Relaxed structures from a DFT study of cyclo[C(CH3)CH2CH2CH2CH] adsorbed on Sc/Si-terminated ScSi(010) (axes c < a < b)

They can include metastable forms and reference structures, such as a clean host or a free molecule. Learned potentials proposed many of the starting structures, and made any amorphous part.

A slab (C6H10Sc32Si32), relaxed in rev-vdW-DF2 with the first 32 atoms held:
80
Lattice="10.8048 0 0 -0.896 10.7675 0 0 0 25" pbc="T T F"
Sc 0.619 0.673 6
Sc 6.022 0.673 6
Sc 3.096 3.365 6
Sc 8.499 3.365 6
Sc 0.171 6.057 6
Sc 5.574 6.057 6
Sc 2.648 8.749 6
Sc 8.051 8.749 6
Si 3.321 0.673 6.562
Si 8.723 0.673 6.562
Si 0.395 3.365 6.562
Si 5.798 3.365 6.562
Si 2.873 6.057 6.562
Si 8.275 6.057 6.562
Si -0.053 8.749 6.562
Si 5.35 8.749 6.562
Si 4.559 2.019 8.182
Si 9.961 2.019 8.182
Si 1.634 4.711 8.182
Si 7.036 4.711 8.182
Si 4.111 7.403 8.182
Si 9.514 7.403 8.182
Si 1.186 10.095 8.182
Si 6.588 10.095 8.182
Sc 1.858 2.019 8.744
Sc 7.26 2.019 8.744
Sc 4.335 4.711 8.744
Sc 9.738 4.711 8.744
Sc 1.41 7.403 8.744
Sc 6.812 7.403 8.744
Sc 3.887 10.095 8.744
Sc 9.289 10.095 8.744
Sc 4.572 2.008 10.923
Sc 1.632 4.709 10.941
Sc 7.032 4.706 10.939
Sc 4.105 7.396 10.949
Sc 9.498 7.413 10.923
Sc 1.182 10.091 10.933
Sc 6.586 10.09 10.941
Sc 9.972 2.03 10.959
Si 1.858 2.013 11.493
Si 7.278 2.018 11.508
Si 4.339 4.711 11.496
Si 9.729 4.709 11.495
Si 1.407 7.405 11.494
Si 6.793 7.396 11.508
Si 3.883 10.076 11.5
Si 9.288 10.109 11.506
Si 3.141 3.323 13.05
Si 0.114 6.098 13.052
Si 2.643 8.716 13.148
Si 0.623 0.702 13.168
Si 6.03 0.657 13.163
Si 8.534 3.371 13.181
Si 5.532 6.043 13.171
Si 8.038 8.756 13.165
Sc 3.33 0.652 13.564
Sc 8.728 0.677 13.598
Sc 5.814 3.348 13.58
Sc 8.25 6.066 13.574
Sc 5.334 8.732 13.601
Sc -0.064 8.762 13.583
Sc 0.54 3.511 13.785
Sc 2.717 5.905 13.847
C 1.46 4.64 15.613
H 1.942 2.439 15.709
H 0.349 4.796 15.716
H 0.807 7.37 15.819
H 4.068 3.604 15.896
C 2.285 5.785 16.098
C 1.961 3.371 16.327
C 1.55 7.027 16.566
C 3.388 3.736 16.762
H 2.233 7.869 16.763
C 3.284 5.225 17.109
H 4.262 5.734 17.102
H 1.34 3.154 17.216
H 0.979 6.825 17.501
H 3.763 3.109 17.585
H 2.875 5.332 18.14

A slab (C6H10Sc32Si32), relaxed in rev-vdW-DF2 with the first 32 atoms held:
80
Lattice="10.8048 0 0 -0.896 10.7675 0 0 0 25" pbc="T T F"
Sc 0.619 0.673 6
Sc 6.022 0.673 6
Sc 3.096 3.365 6
Sc 8.499 3.365 6
Sc 0.171 6.057 6
Sc 5.574 6.057 6
Sc 2.648 8.749 6
Sc 8.051 8.749 6
Si 3.321 0.673 6.562
Si 8.723 0.673 6.562
Si 0.395 3.365 6.562
Si 5.798 3.365 6.562
Si 2.873 6.057 6.562
Si 8.275 6.057 6.562
Si -0.053 8.749 6.562
Si 5.35 8.749 6.562
Si 4.559 2.019 8.182
Si 9.961 2.019 8.182
Si 1.634 4.711 8.182
Si 7.036 4.711 8.182
Si 4.111 7.403 8.182
Si 9.514 7.403 8.182
Si 1.186 10.095 8.182
Si 6.588 10.095 8.182
Sc 1.858 2.019 8.744
Sc 7.26 2.019 8.744
Sc 4.335 4.711 8.744
Sc 9.738 4.711 8.744
Sc 1.41 7.403 8.744
Sc 6.812 7.403 8.744
Sc 3.887 10.095 8.744
Sc 9.289 10.095 8.744
Sc 4.56 2.021 10.941
Sc 9.96 2.021 10.937
Sc 1.633 4.712 10.941
Sc 7.034 4.708 10.938
Sc 4.11 7.402 10.937
Sc 9.513 7.404 10.942
Sc 1.185 10.093 10.944
Sc 6.591 10.094 10.94
Si 1.854 2.018 11.494
Si 7.257 2.017 11.496
Si 4.333 4.708 11.495
Si 9.739 4.716 11.496
Si 1.407 7.405 11.502
Si 6.815 7.404 11.491
Si 3.887 10.092 11.494
Si 9.296 10.096 11.504
Si 0.61 0.685 13.144
Si 2.657 8.738 13.139
Si 6.017 0.67 13.164
Si 3.094 3.358 13.163
Si 8.495 3.366 13.157
Si 0.173 6.067 13.162
Si 5.577 6.054 13.157
Si 8.053 8.749 13.15
Sc 3.315 0.667 13.583
Sc 8.72 0.676 13.567
Sc 0.389 3.37 13.567
Sc 5.795 3.364 13.576
Sc 2.881 6.05 13.567
Sc 8.273 6.056 13.568
Sc 5.353 8.743 13.567
Sc -0.046 8.769 13.654
H 2.401 1.059 15.772
H 2.478 10.251 15.769
H 0.993 8.04 16.024
H 8.31 9.844 16.067
H 9.122 7.643 16.194
C 2.594 0.084 16.28
C 0.212 8.76 16.303
C 0.423 10.094 16.441
H 10.658 0.938 16.518
C 9.664 8.353 16.844
C 0.113 0.002 17.046
C 8.917 9.698 16.98
H 3.003 0.364 17.267
H 9.79 7.848 17.82
H 8.233 9.726 17.839
H 0.354 0.285 18.089

A slab (C6H10Sc32Si32), relaxed in rev-vdW-DF2 with the first 32 atoms held:
80
Lattice="10.8048 0 0 -0.896 10.7675 0 0 0 25" pbc="T T F"
Sc 0.619 0.673 6
Sc 6.022 0.673 6
Sc 3.096 3.365 6
Sc 8.499 3.365 6
Sc 0.171 6.057 6
Sc 5.574 6.057 6
Sc 2.648 8.749 6
Sc 8.051 8.749 6
Si 3.321 0.673 6.562
Si 8.723 0.673 6.562
Si 0.395 3.365 6.562
Si 5.798 3.365 6.562
Si 2.873 6.057 6.562
Si 8.275 6.057 6.562
Si -0.053 8.749 6.562
Si 5.35 8.749 6.562
Si 4.559 2.019 8.182
Si 9.961 2.019 8.182
Si 1.634 4.711 8.182
Si 7.036 4.711 8.182
Si 4.111 7.403 8.182
Si 9.514 7.403 8.182
Si 1.186 10.095 8.182
Si 6.588 10.095 8.182
Sc 1.858 2.019 8.744
Sc 7.26 2.019 8.744
Sc 4.335 4.711 8.744
Sc 9.738 4.711 8.744
Sc 1.41 7.403 8.744
Sc 6.812 7.403 8.744
Sc 3.887 10.095 8.744
Sc 9.289 10.095 8.744
Sc 4.558 2.021 10.937
Sc 9.962 2.021 10.941
Sc 1.632 4.708 10.938
Sc 7.036 4.712 10.941
Sc 4.111 7.404 10.942
Sc 9.512 7.402 10.937
Sc 1.189 10.094 10.94
Sc 6.587 10.093 10.944
Si 1.855 2.017 11.496
Si 7.256 2.017 11.495
Si 4.337 4.716 11.495
Si 9.736 4.708 11.495
Si 1.413 7.404 11.492
Si 6.81 7.405 11.502
Si 3.893 10.096 11.505
Si 9.289 10.092 11.494
Si 6.013 0.684 13.145
Si 8.06 8.738 13.139
Si 0.614 0.67 13.164
Si 3.093 3.366 13.157
Si 8.497 3.358 13.163
Si 0.174 6.054 13.157
Si 5.576 6.066 13.162
Si 2.651 8.749 13.151
Sc 3.317 0.676 13.568
Sc 8.718 0.667 13.584
Sc 0.393 3.364 13.576
Sc 5.792 3.37 13.567
Sc 8.283 6.05 13.567
Sc 2.871 6.056 13.568
Sc -0.05 8.743 13.568
Sc 5.357 8.768 13.654
H 7.792 1.058 15.77
H 7.881 10.258 15.774
H 6.413 8.039 16.023
H 2.909 9.814 16.081
H 3.743 7.619 16.198
C 7.993 0.088 16.282
C 5.628 8.752 16.306
C 5.828 10.087 16.446
H 5.245 0.918 16.527
C 4.279 8.332 16.849
C 3.521 9.671 16.991
C 4.618 10.752 17.054
H 8.399 0.374 17.268
H 4.411 7.825 17.823
H 2.842 9.692 17.853
H 5.755 0.27 18.096

A slab (C6H10Sc32Si32), relaxed in rev-vdW-DF2 with the first 32 atoms held:
80
Lattice="10.8048 0 0 -0.896 10.7675 0 0 0 25" pbc="T T F"
Sc 0.619 0.673 6
Sc 6.022 0.673 6
Sc 3.096 3.365 6
Sc 8.499 3.365 6
Sc 0.171 6.057 6
Sc 5.574 6.057 6
Sc 2.648 8.749 6
Sc 8.051 8.749 6
Si 3.321 0.673 6.562
Si 8.723 0.673 6.562
Si 0.395 3.365 6.562
Si 5.798 3.365 6.562
Si 2.873 6.057 6.562
Si 8.275 6.057 6.562
Si -0.053 8.749 6.562
Si 5.35 8.749 6.562
Si 4.559 2.019 8.182
Si 9.961 2.019 8.182
Si 1.634 4.711 8.182
Si 7.036 4.711 8.182
Si 4.111 7.403 8.182
Si 9.514 7.403 8.182
Si 1.186 10.095 8.182
Si 6.588 10.095 8.182
Sc 1.858 2.019 8.744
Sc 7.26 2.019 8.744
Sc 4.335 4.711 8.744
Sc 9.738 4.711 8.744
Sc 1.41 7.403 8.744
Sc 6.812 7.403 8.744
Sc 3.887 10.095 8.744
Sc 9.289 10.095 8.744
Sc 4.559 2.026 10.94
Sc 9.961 2.01 10.94
Sc 1.63 4.712 10.94
Sc 7.028 4.711 10.937
Sc 4.108 7.404 10.945
Sc 9.515 7.399 10.937
Sc 1.19 10.095 10.938
Sc 6.596 10.097 10.941
Si 1.859 2.021 11.498
Si 7.26 2.018 11.491
Si 4.325 4.718 11.508
Si 9.735 4.708 11.487
Si 1.415 7.403 11.504
Si 6.811 7.402 11.494
Si 3.888 10.096 11.489
Si 9.296 10.087 11.504
Si 0.16 6.044 13.134
Si 5.568 6.056 13.146
Si 2.659 8.764 13.143
Si 0.623 0.665 13.167
Si 6.023 0.672 13.157
Si 3.093 3.379 13.163
Si 8.497 3.361 13.156
Si 8.057 8.743 13.166
Sc 3.325 0.683 13.563
Sc 8.72 0.673 13.576
Sc 0.389 3.357 13.564
Sc 5.805 3.36 13.569
Sc 8.268 6.048 13.563
Sc -0.036 8.731 13.589
Sc 5.356 8.753 13.568
Sc 2.845 6.089 13.674
H 0.122 7.364 15.836
H 5.128 7.475 15.825
H 0.865 9.04 15.871
H 4.58 5.227 16.151
H 1.862 5.312 16.174
C 2.574 6.132 16.316
C 0.845 8.031 16.341
H 3.493 9.214 16.273
C 2.216 7.445 16.387
C 3.997 5.916 16.788
C 4.588 7.343 16.786
C 3.374 8.287 16.863
H 0.467 8.208 17.366
H 5.324 7.51 17.584
H 3.991 5.478 17.805
H 3.172 8.601 17.907

A slab (C6H10Sc32Si32), relaxed in rev-vdW-DF2 with the first 32 atoms held:
80
Lattice="10.8048 0 0 -0.896 10.7675 0 0 0 25" pbc="T T F"
Sc 0.619 0.673 6
Sc 6.022 0.673 6
Sc 3.096 3.365 6
Sc 8.499 3.365 6
Sc 0.171 6.057 6
Sc 5.574 6.057 6
Sc 2.648 8.749 6
Sc 8.051 8.749 6
Si 3.321 0.673 6.562
Si 8.723 0.673 6.562
Si 0.395 3.365 6.562
Si 5.798 3.365 6.562
Si 2.873 6.057 6.562
Si 8.275 6.057 6.562
Si -0.053 8.749 6.562
Si 5.35 8.749 6.562
Si 4.559 2.019 8.182
Si 9.961 2.019 8.182
Si 1.634 4.711 8.182
Si 7.036 4.711 8.182
Si 4.111 7.403 8.182
Si 9.514 7.403 8.182
Si 1.186 10.095 8.182
Si 6.588 10.095 8.182
Sc 1.858 2.019 8.744
Sc 7.26 2.019 8.744
Sc 4.335 4.711 8.744
Sc 9.738 4.711 8.744
Sc 1.41 7.403 8.744
Sc 6.812 7.403 8.744
Sc 3.887 10.095 8.744
Sc 9.289 10.095 8.744
Sc 4.556 2.02 10.937
Sc 9.959 2.018 10.942
Sc 1.636 4.712 10.938
Sc 7.036 4.707 10.94
Sc 4.108 7.401 10.941
Sc 9.514 7.404 10.938
Sc 1.183 10.094 10.942
Sc 6.589 10.095 10.944
Si 1.851 2.016 11.496
Si 7.258 2.012 11.505
Si 4.336 4.713 11.496
Si 9.736 4.707 11.492
Si 1.412 7.404 11.495
Si 6.814 7.402 11.494
Si 3.887 10.098 11.494
Si 9.286 10.097 11.503
Si 6.007 0.679 13.144
Si 8.061 8.741 13.139
Si 0.607 0.67 13.164
Si 3.094 3.368 13.158
Si 8.497 3.362 13.151
Si 0.173 6.054 13.157
Si 5.575 6.061 13.163
Si 2.654 8.751 13.163
Sc 3.313 0.678 13.567
Sc 0.395 3.366 13.568
Sc 5.793 3.367 13.568
Sc 2.872 6.059 13.576
Sc 8.28 6.053 13.567
Sc -0.046 8.74 13.567
Sc 5.354 8.753 13.582
Sc 8.7 0.664 13.656
H 6.542 8.778 15.763
H 4.877 9.588 15.777
H 8.599 10.477 16.044
H 7.345 2.992 16.054
H 9.616 2.413 16.209
C 8.697 0.414 16.314
C 5.869 9.492 16.279
C 7.39 0.069 16.444
H 5.637 1.361 16.503
C 8.959 1.803 16.854
C 6.59 1.201 17.038
C 7.544 2.409 16.974
H 5.636 9.052 17.266
H 9.463 1.732 17.837
H 7.437 3.093 17.826
H 6.326 0.937 18.081
